Relaxed structures: Fm-3m ScS(100) on P63/mmc Ru(10-11)

3 cells of ScS(100) on 3 of Ru(10-11), with [001] along [2-1-1-3]; the film is strained by +1.2% and −4.2% in the plane and +0.6% along its normal. The learned potential PET-MAD placed the film on the substrate, for up to three pairs of terminations. DFT then relaxed up to 6 Å on each side of the interface, with the rest of the substrate held and the rest of the film rigid, and the same atoms of each slab alone.

The interface (36 Ru, 15 S and 15 Sc atoms), relaxed in r2SCAN+rVV10:
66
Lattice="1.3496 4.8653 0 -8.0975 0 0 0 0 38.4" pbc="T T F"
Ru -5.4 4.692 7.658
Ru -2.7 4.692 7.658
Ru -0.001 4.692 7.658
Ru -6.748 2.472 7.942
Ru -4.049 2.472 7.942
Ru -1.35 2.472 7.942
Ru -5.4 0.918 9.614
Ru -2.701 0.918 9.614
Ru -0.002 0.918 9.614
Ru -5.399 3.544 9.918
Ru -2.7 3.544 9.918
Ru 0 3.544 9.918
Ru -6.749 2.057 11.667
Ru -4.049 2.057 11.667
Ru -1.35 2.057 11.667
Ru -6.748 4.677 12.004
Ru -4.049 4.677 12.004
Ru -1.35 4.677 12.004
Ru -5.401 3.191 13.718
Ru -2.695 3.194 13.708
Ru 0.011 3.189 13.711
Ru -6.75 0.933 14.022
Ru -4.046 0.934 14.029
Ru -1.343 0.936 14.033
Ru -4.069 4.333 15.746
Ru -1.344 4.333 15.748
Ru -6.736 4.362 15.799
Ru -2.655 2.049 16.082
Ru -5.426 2.088 16.11
Ru 0 2.069 16.127
Ru -4.05 0.561 17.666
Ru -1.366 0.555 17.849
Ru -6.707 0.574 17.886
Ru -4.025 3.156 18.046
Ru -6.734 3.195 18.091
Ru -1.39 3.172 18.087
S 0.444 4.373 20.035
S -5.864 1.149 20.128
Sc -3.359 0.391 20.172
Sc -0.22 1.923 20.227
S -2.722 2.839 20.15
Sc -5.225 3.612 20.361
Sc 0.422 4.397 22.623
Sc -5.877 1.16 22.717
Sc -2.72 2.801 22.729
S -3.396 0.364 22.81
S -0.254 1.965 22.826
S -5.202 3.595 22.881
Sc -3.403 0.354 25.425
S -5.877 1.165 25.425
Sc -0.254 1.976 25.425
S -2.728 2.787 25.425
Sc -5.202 3.598 25.425
S 0.421 4.409 25.425
S -3.403 0.347 27.972
S -0.254 1.969 27.972
S -5.202 3.59 27.972
Sc -5.875 1.157 28.072
Sc -2.726 2.779 28.072
Sc 0.423 4.401 28.072
Sc -3.401 0.348 30.438
Sc -0.252 1.969 30.438
Sc -5.2 3.591 30.438
S -5.876 1.158 30.772
S -2.726 2.78 30.772
S 0.423 4.402 30.772

The strained slab of Fm-3m ScS(100) alone (15 S and 15 Sc atoms), relaxed in r2SCAN+rVV10:
30
Lattice="1.3496 4.8653 0 -8.0975 0 0 0 0 24" pbc="T T F"
S -5.864 1.199 6.595
S -2.715 2.821 6.595
S 0.434 4.443 6.595
Sc -3.39 0.389 6.954
Sc -0.241 2.01 6.954
Sc -5.19 3.632 6.954
Sc -5.866 1.2 9.283
Sc -2.716 2.822 9.283
Sc 0.434 4.444 9.283
S -3.391 0.389 9.441
S -0.242 2.011 9.441
S -5.19 3.633 9.441
Sc -3.391 0.393 12.004
S -5.865 1.204 12.004
Sc -0.242 2.014 12.004
S -2.716 2.825 12.004
Sc -5.19 3.636 12.004
S 0.433 4.447 12.004
S -3.391 0.385 14.552
S -0.242 2.007 14.552
S -5.191 3.629 14.552
Sc -5.863 1.196 14.652
Sc -2.714 2.817 14.652
Sc 0.435 4.439 14.652
Sc -3.389 0.386 17.017
Sc -0.24 2.008 17.017
Sc -5.188 3.629 17.017
S -5.864 1.196 17.352
S -2.715 2.818 17.352
S 0.434 4.44 17.352
